Relaxed surfaces of Ca3Pt2Si2 (Pbcm)

Miller indices refer to the conventional cell with roughly a = 5.7 Å, b = 8.0 Å, c = 13.2 Å. A slab's termination, or an adsorbate's site, needn't be the most stable one. Unless it was free, the lattice is the bulk crystal's, which may come from another functional.

A (100) slab with Ca8 beyond the crystal's formula (Ca32Pt16Si16), relaxed in r2SCAN:
64
Lattice="8.0051 0 0 0 13.1821 0 0 0 27.8366" pbc="T T F"
Ca 7.121 1.447 7.559
Ca 7.121 5.144 7.559
Ca 4.887 8.038 7.559
Ca 4.887 11.736 7.559
Ca 3.066 1.453 8.971
Ca 3.066 5.138 8.971
Ca 0.936 8.044 8.971
Ca 0.936 11.729 8.971
Si 0.718 3.296 9.141
Si 3.285 9.887 9.141
Pt 0.201 1.13 10.289
Pt 0.201 5.461 10.289
Pt 3.802 7.721 10.289
Pt 3.802 12.052 10.289
Ca 6.002 3.296 10.383
Ca 6.006 9.887 10.383
Si 6.004 0 10.524
Si 6.004 6.591 10.524
Si 2.001 0 11.593
Si 2.001 6.591 11.593
Pt 4.209 1.187 11.81
Pt 4.209 5.404 11.81
Pt 7.798 7.778 11.81
Pt 7.798 11.995 11.81
Ca 1.908 3.296 11.861
Ca 2.095 9.887 11.861
Si 4.714 3.296 13.011
Si 7.294 9.887 13.011
Ca 7.083 1.369 13.195
Ca 7.083 5.222 13.195
Ca 4.924 7.96 13.195
Ca 4.924 11.813 13.195
Ca 3.081 1.369 14.642
Ca 3.081 5.222 14.642
Ca 0.922 7.96 14.642
Ca 0.922 11.813 14.642
Si 0.711 3.296 14.826
Si 3.291 9.887 14.826
Pt 0.207 1.187 16.027
Ca 5.91 3.296 15.976
Pt 0.207 5.404 16.027
Pt 3.796 7.778 16.027
Ca 6.097 9.887 15.976
Pt 3.796 11.995 16.027
Si 6.004 0 16.244
Si 6.004 6.591 16.244
Si 2.001 0 17.313
Si 2.001 6.591 17.313
Pt 4.203 1.13 17.547
Ca 1.999 3.296 17.454
Pt 4.203 5.461 17.547
Pt 7.804 7.721 17.547
Ca 2.003 9.887 17.454
Pt 7.804 12.052 17.547
Si 4.72 3.296 18.696
Si 7.287 9.887 18.696
Ca 7.069 1.453 18.866
Ca 7.069 5.138 18.866
Ca 4.939 8.044 18.866
Ca 4.939 11.729 18.866
Ca 3.118 1.447 20.278
Ca 3.118 5.144 20.278
Ca 0.884 8.038 20.278
Ca 0.884 11.736 20.278

A (100) slab with Ca14 beyond the crystal's formula (Ca62Pt32Si32), relaxed in r2SCAN:
126
Lattice="13.1821 0 0 0 16.0102 0 0 0 27.8366" pbc="T T F"
Ca 11.479 3.108 7.489
Ca 1.478 1.026 7.575
Ca 1.444 8.835 7.555
Ca 5.128 8.951 7.568
Ca 8.067 11.12 7.555
Ca 11.768 11.095 7.57
Ca 5.3 1.062 7.725
Ca 1.441 4.903 8.942
Ca 5.223 4.902 9
Ca 11.71 7.016 8.954
Ca 8.06 7.13 8.995
Ca 1.488 12.951 8.967
Ca 5.157 12.964 8.961
Ca 8.07 14.993 9.011
Ca 11.768 15.069 8.953
Si 3.316 7.248 9.117
Si 9.922 12.695 9.143
Si 3.324 15.331 9.112
Si 9.795 4.751 9.201
Ca 9.815 1.981 10.341
Pt 12.009 4.158 10.251
Pt 1.129 7.771 10.273
Pt 5.474 7.785 10.274
Pt 7.742 12.187 10.288
Pt 12.08 12.203 10.285
Pt 1.151 15.826 10.268
Pt 5.475 15.811 10.312
Ca 3.299 2.014 10.406
Pt 7.731 4.205 10.359
Ca 3.294 9.984 10.377
Ca 9.915 9.99 10.395
Si 13.165 1.997 10.502
Si 0.02 9.993 10.531
Si 6.59 9.996 10.52
Si 6.564 2.024 10.594
Si 6.591 6.002 11.61
Si 13.154 5.969 11.561
Si 0.026 14.013 11.579
Si 6.606 13.988 11.601
Pt 7.782 0.201 11.816
Pt 12.001 0.207 11.796
Pt 1.167 3.787 11.798
Ca 3.282 6.093 11.847
Pt 7.78 8.213 11.823
Pt 12.007 8.194 11.809
Pt 1.205 11.802 11.806
Pt 5.41 11.792 11.798
Ca 3.306 14.115 11.85
Pt 5.374 3.803 11.852
Ca 9.891 5.924 11.891
Ca 9.917 13.907 11.856
Si 9.897 0.711 13
Si 3.261 3.3 13.028
Si 9.898 8.718 13.021
Si 3.304 11.298 12.995
Ca 1.353 0.915 13.198
Ca 5.214 0.929 13.222
Ca 7.963 3.092 13.199
Ca 11.791 3.09 13.171
Ca 1.371 8.922 13.186
Ca 5.223 8.919 13.185
Ca 7.971 11.083 13.185
Ca 11.839 11.077 13.196
Ca 1.343 4.933 14.641
Ca 5.219 12.919 14.637
Ca 7.968 15.081 14.615
Ca 11.829 15.095 14.638
Ca 5.211 4.927 14.652
Ca 7.959 7.091 14.652
Ca 11.811 7.089 14.65
Ca 1.391 12.92 14.665
Si 9.878 4.713 14.842
Si 3.284 7.292 14.816
Si 9.921 12.71 14.808
Si 3.285 15.3 14.837
Ca 3.291 10.086 15.946
Ca 9.876 1.895 15.987
Ca 3.265 2.103 15.981
Pt 7.772 4.218 16.038
Pt 11.977 4.209 16.031
Pt 1.175 7.817 16.027
Pt 5.402 7.797 16.013
Ca 9.9 9.917 15.99
Pt 7.808 12.207 15.985
Pt 12.015 12.223 16.038
Pt 1.181 15.803 16.04
Pt 5.4 15.809 16.021
Si 6.576 2.022 16.235
Si 6.591 10.009 16.227
Si 13.156 1.997 16.258
Si 0.028 10.041 16.276
Si 6.618 13.986 17.243
Si 6.592 6.015 17.317
Si 13.162 6.017 17.306
Si 0.017 14.014 17.335
Ca 3.267 6.02 17.442
Ca 9.883 13.996 17.431
Pt 7.707 0.199 17.525
Pt 5.44 3.823 17.549
Ca 9.888 6.027 17.46
Pt 5.451 11.805 17.478
Ca 3.367 14.029 17.496
Pt 12.031 0.185 17.569
Pt 1.102 3.807 17.551
Pt 7.708 8.226 17.563
Pt 12.053 8.24 17.563
Pt 1.173 11.852 17.586
Si 3.387 11.259 18.636
Si 9.858 0.679 18.725
Si 3.26 3.316 18.693
Si 9.866 8.763 18.72
Ca 5.113 1.017 18.826
Ca 5.123 8.88 18.841
Ca 7.959 11.108 18.837
Ca 1.414 0.941 18.884
Ca 8.025 3.047 18.875
Ca 11.694 3.06 18.87
Ca 1.472 8.995 18.882
Ca 11.741 11.107 18.895
Ca 7.882 14.948 20.112
Ca 1.414 4.915 20.267
Ca 5.115 4.89 20.282
Ca 8.054 7.06 20.268
Ca 11.738 7.175 20.281
Ca 1.703 12.902 20.347
Ca 11.704 14.984 20.261

A (100) slab with Ca12 beyond the crystal's formula (Ca60Pt32Si32), relaxed in r2SCAN:
124
Lattice="13.1821 0 0 0 16.0102 0 0 0 27.8366" pbc="T T F"
Ca 1.464 8.895 7.558
Ca 5.127 8.895 7.558
Ca 8.033 11.082 7.576
Ca 11.74 11.082 7.576
Ca 1.378 1.024 7.683
Ca 5.213 1.024 7.683
Ca 1.383 4.876 8.988
Ca 5.208 4.876 8.988
Ca 8.062 7.084 8.972
Ca 11.711 7.084 8.972
Ca 1.468 12.942 8.98
Ca 5.123 12.942 8.98
Ca 8.011 14.943 9.017
Ca 11.762 14.943 9.017
Si 3.296 7.22 9.097
Si 3.296 15.32 9.122
Si 9.887 12.645 9.162
Si 9.887 4.772 9.295
Ca 9.887 1.957 10.25
Pt 7.786 4.176 10.301
Pt 11.987 4.176 10.301
Pt 1.114 7.754 10.261
Pt 5.477 7.754 10.261
Pt 7.717 12.174 10.309
Pt 12.056 12.174 10.309
Pt 1.13 15.813 10.298
Pt 5.461 15.813 10.298
Ca 3.296 2.002 10.406
Ca 3.296 9.952 10.38
Ca 9.887 9.968 10.419
Si 0.009 2.019 10.539
Si 6.582 2.019 10.539
Si 0.02 9.98 10.529
Si 6.571 9.98 10.529
Si 6.618 5.968 11.581
Si 13.155 5.968 11.581
Si 0.011 13.989 11.622
Si 6.58 13.989 11.622
Pt 7.783 0.214 11.784
Pt 11.991 0.214 11.784
Pt 1.194 3.79 11.82
Pt 5.397 3.79 11.82
Ca 3.296 6.095 11.835
Pt 7.77 8.194 11.826
Pt 12.003 8.194 11.826
Pt 1.2 11.781 11.806
Pt 5.391 11.781 11.806
Ca 9.887 13.902 11.863
Ca 3.296 14.127 11.868
Ca 9.887 5.951 11.953
Si 9.887 0.709 12.982
Si 3.296 3.302 13.024
Si 9.887 8.722 13.048
Si 3.296 11.299 12.989
Ca 1.355 0.92 13.219
Ca 5.236 0.92 13.219
Ca 7.987 3.095 13.162
Ca 11.786 3.095 13.162
Ca 1.363 8.91 13.175
Ca 5.228 8.91 13.175
Ca 7.946 11.079 13.2
Ca 11.828 11.079 13.2
Ca 1.355 4.931 14.637
Ca 5.237 4.931 14.637
Ca 7.946 15.09 14.618
Ca 11.827 15.09 14.618
Ca 7.954 7.1 14.662
Ca 11.819 7.1 14.662
Ca 1.396 12.915 14.675
Ca 5.195 12.915 14.675
Si 9.887 4.711 14.847
Si 3.296 7.288 14.788
Si 9.887 12.708 14.812
Si 3.296 15.302 14.855
Ca 3.296 10.06 15.883
Ca 9.887 1.883 15.969
Ca 3.296 2.108 15.974
Pt 7.791 4.229 16.031
Pt 11.982 4.229 16.031
Pt 1.179 7.816 16.01
Pt 5.412 7.816 16.01
Ca 9.887 9.915 16.002
Pt 7.785 12.22 16.017
Pt 11.988 12.22 16.017
Pt 1.192 15.796 16.053
Pt 5.399 15.796 16.053
Si 6.602 2.021 16.215
Si 13.171 2.021 16.215
Si 0.027 10.042 16.256
Si 6.564 10.042 16.256
Si 6.611 6.031 17.307
Si 13.162 6.031 17.307
Si 6.6 13.992 17.298
Si 13.174 13.992 17.298
Ca 3.296 6.043 17.417
Ca 9.887 14.008 17.431
Pt 7.721 0.197 17.539
Pt 12.052 0.197 17.539
Pt 1.126 3.836 17.528
Pt 5.465 3.836 17.528
Ca 9.887 6.058 17.457
Pt 1.195 11.834 17.536
Pt 5.396 11.834 17.536
Pt 7.705 8.256 17.576
Pt 12.068 8.256 17.576
Ca 3.296 14.053 17.587
Si 3.296 11.239 18.541
Si 9.887 0.69 18.714
Si 3.296 3.365 18.675
Si 9.887 8.79 18.74
Ca 1.42 1.067 18.819
Ca 5.171 1.067 18.819
Ca 7.974 11.135 18.848
Ca 11.799 11.135 18.848
Ca 8.059 3.069 18.857
Ca 11.714 3.069 18.857
Ca 1.471 8.926 18.864
Ca 5.12 8.926 18.864
Ca 7.969 14.986 20.154
Ca 11.804 14.986 20.154
Ca 1.442 4.928 20.26
Ca 5.149 4.928 20.26
Ca 8.055 7.116 20.279
Ca 11.718 7.116 20.279

A (100) slab with Ca8 beyond the crystal's formula (Ca56Pt32Si32), relaxed in r2SCAN:
120
Lattice="13.1821 0 0 0 16.0102 0 0 0 27.8366" pbc="T T F"
Ca 1.456 8.916 7.561
Ca 5.135 8.916 7.561
Ca 8.051 11.092 7.572
Ca 11.722 11.092 7.572
Ca 1.291 4.939 8.992
Ca 5.3 4.939 8.992
Ca 8.088 7.143 9.003
Ca 11.685 7.143 9.003
Ca 1.493 12.872 9.011
Ca 5.098 12.872 9.011
Ca 7.881 15.074 9
Ca 11.892 15.074 9
Si 3.296 7.236 9.068
Si 9.887 12.783 9.07
Si 9.887 4.779 9.302
Si 3.296 15.232 9.304
Ca 3.296 2.026 10.297
Ca 9.887 1.971 10.274
Pt 7.788 4.177 10.304
Pt 11.985 4.177 10.304
Pt 1.11 7.767 10.255
Pt 5.481 7.767 10.255
Pt 7.708 12.249 10.263
Pt 12.065 12.249 10.263
Pt 1.203 15.831 10.31
Pt 5.388 15.831 10.31
Ca 3.296 9.934 10.414
Ca 9.887 10.087 10.438
Si 0.003 1.997 10.538
Si 6.588 1.997 10.538
Si 6.594 10.011 10.53
Si 13.179 10.011 10.53
Si 6.619 5.977 11.599
Si 13.154 5.977 11.599
Si 0.03 14.036 11.606
Si 6.561 14.036 11.606
Pt 7.787 0.229 11.784
Pt 11.986 0.229 11.784
Pt 1.204 3.764 11.786
Pt 5.387 3.764 11.786
Ca 3.296 6.058 11.794
Pt 7.78 8.219 11.824
Pt 11.993 8.219 11.824
Pt 1.181 11.803 11.82
Pt 5.41 11.803 11.82
Ca 9.887 13.936 11.813
Ca 9.887 5.962 11.962
Ca 3.296 14.071 11.977
Si 9.887 0.725 12.979
Si 3.296 3.266 13.01
Si 9.887 8.751 13.042
Si 3.296 11.275 13.009
Ca 7.97 3.115 13.146
Ca 11.803 3.115 13.146
Ca 1.373 0.894 13.196
Ca 5.218 0.894 13.196
Ca 1.359 8.896 13.168
Ca 5.232 8.896 13.168
Ca 7.944 11.11 13.219
Ca 11.83 11.11 13.219
Ca 1.352 4.9 14.618
Ca 5.239 4.9 14.618
Ca 7.964 15.116 14.64
Ca 11.809 15.116 14.64
Ca 7.95 7.115 14.669
Ca 11.823 7.115 14.669
Ca 1.379 12.895 14.69
Ca 5.212 12.895 14.69
Si 9.887 4.735 14.827
Si 3.296 7.26 14.795
Si 9.887 12.744 14.826
Si 3.296 15.285 14.858
Ca 9.887 1.94 15.859
Ca 3.296 10.048 15.875
Ca 3.296 2.074 16.023
Pt 7.772 4.207 16.016
Pt 12.001 4.207 16.016
Pt 1.189 7.792 16.013
Pt 5.402 7.792 16.013
Ca 9.887 9.953 16.043
Pt 7.795 12.246 16.051
Pt 11.978 12.246 16.051
Pt 1.196 15.782 16.053
Pt 5.395 15.782 16.053
Si 6.621 1.974 16.231
Si 13.152 1.974 16.231
Si 0.028 10.033 16.238
Si 6.563 10.033 16.238
Si 0.003 5.999 17.306
Si 6.588 5.999 17.306
Si 6.594 14.014 17.298
Si 13.179 14.014 17.298
Ca 3.296 5.923 17.399
Ca 9.887 6.076 17.423
Pt 7.794 0.179 17.527
Pt 11.979 0.179 17.527
Pt 1.197 11.833 17.532
Pt 5.394 11.833 17.532
Ca 9.887 13.984 17.539
Pt 1.117 3.761 17.574
Pt 5.474 3.761 17.574
Pt 7.701 8.243 17.581
Pt 12.072 8.243 17.581
Ca 3.296 14.039 17.563
Si 9.887 0.778 18.532
Si 3.296 11.231 18.534
Ca 1.29 0.936 18.837
Ca 5.301 0.936 18.837
Ca 8.084 3.138 18.825
Ca 11.689 3.138 18.825
Si 3.296 3.227 18.766
Si 9.887 8.774 18.769
Ca 1.497 8.867 18.834
Ca 5.094 8.867 18.834
Ca 7.882 11.072 18.845
Ca 11.891 11.072 18.845
Ca 1.46 4.918 20.265
Ca 5.131 4.918 20.265
Ca 8.047 7.095 20.275
Ca 11.726 7.095 20.275

A (100) slab with Ca10 beyond the crystal's formula (Ca58Pt32Si32), relaxed in r2SCAN:
122
Lattice="8.0051 0 0 0 26.3641 0 0 0 27.8366" pbc="T T F"
Ca 7.088 5.019 7.466
Ca 4.906 8.07 7.49
Ca 7.108 15.009 7.546
Ca 5.003 11.875 7.578
Ca 6.923 1.206 7.677
Ca 3.052 5.065 8.866
Ca 0.952 8.051 8.856
Ca 0.924 11.835 8.92
Ca 3.091 1.282 8.96
Si 0.708 3.18 9.043
Ca 3.089 14.73 9.004
Si 3.292 9.957 9.055
Ca 3.247 18.417 9.115
Ca 0.916 21.091 9.12
Ca 0.987 24.814 9.069
Si 0.816 16.634 9.25
Si 3.257 22.977 9.33
Pt 0.194 5.416 10.168
Pt 3.796 7.732 10.18
Pt 0.214 1.042 10.259
Ca 6.006 3.251 10.312
Ca 6.004 9.911 10.306
Pt 3.799 12.106 10.259
Pt 0.196 14.402 10.275
Pt 3.816 25.105 10.329
Si 6 6.583 10.411
Pt 0.228 18.653 10.432
Pt 3.841 20.936 10.407
Ca 6.039 23.041 10.384
Si 6.012 13.245 10.513
Ca 6.049 16.55 10.466
Si 5.978 26.324 10.551
Si 6.024 19.78 10.702
Si 1.996 6.578 11.461
Si 1.992 13.223 11.575
Si 2.03 26.316 11.61
Pt 4.203 5.392 11.692
Pt 7.801 7.772 11.691
Si 2.034 19.78 11.705
Pt 4.205 1.16 11.793
Ca 1.893 3.262 11.774
Ca 2.087 9.905 11.769
Pt 7.801 12.032 11.767
Pt 4.223 14.392 11.846
Pt 7.792 25.15 11.845
Pt 4.234 18.58 11.937
Pt 7.805 20.983 11.926
Ca 1.948 16.493 11.955
Ca 2.053 23.042 12.006
Si 4.707 3.293 12.917
Si 7.292 9.892 12.914
Ca 7.097 5.214 13.074
Ca 4.912 7.963 13.078
Ca 4.913 11.827 13.144
Si 4.742 16.468 13.109
Si 7.269 23.079 13.117
Ca 7.094 1.345 13.151
Ca 7.108 14.56 13.223
Ca 4.898 24.971 13.211
Ca 7.115 18.416 13.307
Ca 4.906 21.157 13.29
Ca 3.099 5.207 14.547
Ca 0.89 7.948 14.53
Ca 3.107 1.393 14.626
Ca 0.897 11.804 14.613
Si 0.736 3.285 14.719
Si 3.264 9.896 14.728
Ca 3.092 14.537 14.693
Ca 0.911 25.019 14.685
Ca 3.093 18.402 14.759
Ca 0.909 21.151 14.763
Si 0.713 16.472 14.923
Si 3.299 23.071 14.92
Ca 5.952 3.322 15.83
Pt 0.2 5.381 15.91
Pt 3.771 7.785 15.9
Ca 6.057 9.871 15.882
Pt 0.213 1.214 15.992
Pt 3.782 11.973 15.991
Pt 3.8 25.204 16.043
Si 5.971 6.585 16.131
Pt 0.204 14.332 16.07
Ca 5.918 16.459 16.067
Pt 0.204 18.592 16.146
Pt 3.802 20.972 16.145
Ca 6.112 23.102 16.063
Si 5.975 0.048 16.226
Si 6.013 13.141 16.262
Si 6.009 19.787 16.375
Si 1.981 6.584 17.135
Si 2.027 0.04 17.285
Si 1.993 13.119 17.323
Pt 4.164 5.428 17.43
Pt 7.777 7.711 17.404
Ca 1.956 9.814 17.371
Si 2.005 19.781 17.425
Pt 4.189 1.259 17.508
Ca 1.966 3.323 17.452
Ca 2.001 16.453 17.531
Ca 1.999 23.113 17.525
Pt 7.809 11.962 17.562
Pt 4.206 14.258 17.578
Pt 7.791 25.322 17.578
Pt 4.209 18.632 17.657
Pt 7.811 20.948 17.668
Si 4.748 3.388 18.507
Si 7.189 9.73 18.587
Ca 7.089 5.274 18.716
Ca 4.758 7.947 18.722
Ca 7.018 1.55 18.767
Ca 4.916 11.634 18.832
Si 4.713 16.407 18.781
Si 7.297 23.184 18.794
Ca 7.081 14.529 18.917
Ca 4.914 25.082 18.877
Ca 7.054 18.313 18.98
Ca 4.953 21.299 18.971
Ca 1.082 25.158 20.16
Ca 0.898 11.355 20.29
Ca 3.002 14.489 20.259
Ca 3.099 18.294 20.347
Ca 0.917 21.345 20.371

A (100) slab with Ca6 beyond the crystal's formula (Ca54Pt32Si32), relaxed in r2SCAN:
118
Lattice="13.1821 0 0 0 16.0102 0 0 0 27.8366" pbc="T T F"
Ca 4.881 8.924 7.49
Ca 8.076 10.964 7.583
Ca 11.893 10.928 7.725
Ca 5.266 4.981 8.986
Ca 8.074 7.167 8.98
Si 9.92 12.737 9.043
Ca 5.131 12.888 8.993
Ca 7.921 15.064 9.004
Ca 11.901 15.067 8.994
Ca 1.322 4.874 9.055
Si 3.197 7.202 9.132
Ca 11.748 7.161 9.062
Ca 1.523 12.947 9.051
Si 9.895 4.815 9.302
Si 3.323 15.271 9.302
Pt 5.44 7.811 10.215
Pt 7.729 12.232 10.236
Ca 3.323 2.036 10.325
Ca 9.891 1.996 10.272
Pt 7.781 4.207 10.294
Pt 11.988 4.194 10.31
Pt 1.127 7.756 10.33
Ca 3.224 9.955 10.35
Pt 12.079 12.246 10.281
Pt 1.219 15.848 10.314
Pt 5.413 15.839 10.314
Ca 9.888 10.072 10.444
Si 0.003 2.008 10.546
Si 6.605 2.009 10.546
Si 6.579 10.011 10.498
Si 13.156 9.982 10.581
Si 6.596 6.01 11.573
Si 13.153 5.98 11.628
Si 6.586 14.033 11.596
Si 0.041 14.054 11.607
Pt 7.8 0.234 11.779
Pt 11.988 0.236 11.777
Pt 1.202 3.765 11.813
Pt 5.399 3.782 11.791
Ca 3.313 6.046 11.835
Pt 7.764 8.22 11.807
Pt 1.193 11.808 11.812
Pt 5.419 11.805 11.802
Ca 9.895 13.934 11.796
Pt 11.966 8.212 11.86
Ca 9.864 5.959 11.973
Ca 3.316 14.08 11.972
Si 9.892 0.729 12.976
Si 3.305 3.263 13.031
Si 9.855 8.745 13.05
Si 3.311 11.272 12.987
Ca 5.23 8.886 13.131
Ca 1.376 0.89 13.199
Ca 5.223 0.897 13.205
Ca 7.969 3.117 13.151
Ca 11.796 3.117 13.163
Ca 1.374 8.887 13.16
Ca 7.933 11.121 13.202
Ca 11.825 11.111 13.213
Ca 1.357 4.899 14.623
Ca 5.249 4.889 14.635
Ca 7.959 15.113 14.631
Ca 11.806 15.12 14.638
Ca 7.952 7.124 14.706
Ca 11.808 7.123 14.677
Ca 1.386 12.893 14.674
Ca 5.213 12.893 14.685
Si 9.871 4.738 14.849
Si 3.328 7.265 14.787
Si 9.877 12.748 14.806
Si 3.291 15.282 14.861
Ca 9.866 1.93 15.865
Ca 3.318 10.051 15.864
Ca 3.287 2.076 16.041
Pt 7.763 4.205 16.035
Pt 11.989 4.203 16.025
Pt 1.216 7.798 15.976
Pt 5.418 7.791 16.029
Ca 9.869 9.964 16.001
Pt 7.783 12.228 16.046
Pt 11.98 12.245 16.023
Pt 1.194 15.774 16.06
Pt 5.382 15.776 16.057
Si 6.596 1.978 16.241
Si 13.141 1.956 16.229
Si 0.029 10.03 16.209
Si 6.587 10 16.263
Si 0.026 6.028 17.256
Si 6.603 6 17.338
Si 6.577 14.001 17.291
Si 13.18 14.002 17.29
Ca 3.294 5.939 17.393
Pt 7.769 0.172 17.523
Pt 11.963 0.162 17.522
Ca 9.958 6.055 17.487
Pt 12.055 8.254 17.506
Pt 1.194 11.816 17.527
Pt 5.401 11.803 17.543
Ca 9.859 13.975 17.512
Pt 1.103 3.764 17.555
Pt 5.453 3.779 17.601
Pt 7.742 8.199 17.622
Ca 3.292 14.014 17.565
Si 9.859 0.74 18.535
Si 3.287 11.196 18.535
Si 9.985 8.808 18.704
Ca 1.281 0.943 18.842
Ca 5.261 0.947 18.833
Ca 8.051 3.123 18.843
Ca 11.659 3.063 18.786
Si 3.262 3.273 18.793
Ca 1.434 8.85 18.775
Ca 11.86 11.136 18.782
Ca 5.108 8.844 18.857
Ca 7.916 11.03 18.851
Ca 1.289 5.083 20.112
Ca 5.106 5.046 20.254
Ca 8.301 7.086 20.347

A (100) slab with Ca4 beyond the crystal's formula (Ca52Pt32Si32), relaxed in r2SCAN:
116
Lattice="13.1821 0 0 0 16.0102 0 0 0 27.8366" pbc="T T F"
Ca 7.961 10.959 7.669
Ca 11.812 10.959 7.669
Si 9.887 12.743 9.034
Ca 1.474 13.017 9.032
Ca 5.118 13.017 9.032
Ca 7.91 15.084 8.994
Ca 11.863 15.084 8.994
Ca 1.322 4.895 9.057
Ca 5.269 4.895 9.057
Ca 8.034 7.179 9.06
Ca 11.739 7.179 9.06
Si 9.887 4.846 9.319
Si 3.296 7.145 9.258
Si 3.296 15.334 9.304
Ca 3.296 9.974 10.211
Pt 7.708 12.241 10.242
Pt 12.065 12.241 10.242
Ca 9.887 2.022 10.287
Pt 7.781 4.22 10.32
Pt 11.992 4.22 10.32
Pt 1.183 7.772 10.27
Pt 5.408 7.772 10.27
Pt 1.193 15.87 10.326
Pt 5.398 15.87 10.326
Ca 3.296 2.06 10.381
Ca 9.887 10.077 10.421
Si 6.602 9.976 10.512
Si 13.171 9.976 10.512
Si 6.604 2.029 10.564
Si 13.169 2.029 10.564
Si 6.602 6.009 11.621
Si 13.171 6.009 11.621
Si 0.018 14.053 11.603
Si 6.573 14.053 11.603
Pt 7.799 0.249 11.778
Pt 11.974 0.249 11.778
Pt 1.188 3.787 11.844
Pt 5.403 3.787 11.844
Pt 7.784 8.217 11.834
Pt 11.989 8.217 11.834
Pt 1.194 11.795 11.753
Pt 5.397 11.795 11.753
Ca 9.887 13.943 11.782
Ca 3.296 6.005 11.927
Ca 9.887 5.952 12.003
Ca 3.296 14.084 11.954
Si 3.296 11.259 12.939
Si 9.887 0.738 12.985
Si 9.887 8.747 13.029
Si 3.296 3.253 13.085
Ca 1.384 8.873 13.114
Ca 5.207 8.873 13.114
Ca 1.37 0.892 13.212
Ca 5.221 0.892 13.212
Ca 7.973 3.12 13.195
Ca 11.8 3.12 13.195
Ca 7.931 11.127 13.163
Ca 11.843 11.127 13.163
Ca 1.382 12.891 14.642
Ca 5.209 12.891 14.642
Ca 7.961 15.118 14.625
Ca 11.812 15.118 14.625
Ca 1.339 4.883 14.674
Ca 5.252 4.883 14.674
Ca 7.975 7.137 14.722
Ca 11.798 7.137 14.722
Si 3.296 7.263 14.807
Si 9.887 12.757 14.752
Si 9.887 4.751 14.897
Si 3.296 15.272 14.852
Ca 3.296 10.058 15.833
Ca 9.887 1.926 15.882
Ca 9.887 10.005 15.909
Pt 1.193 7.793 16.003
Pt 5.398 7.793 16.003
Pt 7.779 12.224 15.993
Pt 11.995 12.224 15.993
Ca 3.296 2.067 16.055
Pt 7.785 4.215 16.084
Pt 11.988 4.215 16.084
Pt 1.208 15.762 16.059
Pt 5.383 15.762 16.059
Si 6.609 1.957 16.234
Si 13.164 1.957 16.234
Si 0.011 10.001 16.215
Si 6.58 10.001 16.215
Si 0.011 6.034 17.324
Si 6.58 6.034 17.324
Si 0.013 13.981 17.273
Si 6.578 13.981 17.273
Ca 3.296 5.933 17.416
Pt 7.784 0.141 17.51
Pt 11.989 0.141 17.51
Pt 1.19 11.79 17.516
Pt 5.401 11.79 17.516
Ca 3.296 13.988 17.55
Ca 9.887 13.95 17.456
Pt 1.117 3.769 17.595
Pt 5.474 3.769 17.595
Ca 9.887 6.037 17.625
Pt 7.774 8.238 17.566
Pt 11.999 8.238 17.566
Si 9.887 0.676 18.533
Si 3.296 11.164 18.518
Si 9.887 8.865 18.579
Ca 1.319 0.926 18.843
Ca 5.272 0.926 18.843
Ca 8.065 2.994 18.804
Ca 11.709 2.994 18.804
Si 3.296 3.268 18.802
Ca 1.443 8.832 18.777
Ca 5.148 8.832 18.777
Ca 7.913 11.115 18.779
Ca 11.86 11.115 18.779
Ca 1.37 5.051 20.167
Ca 5.221 5.051 20.167
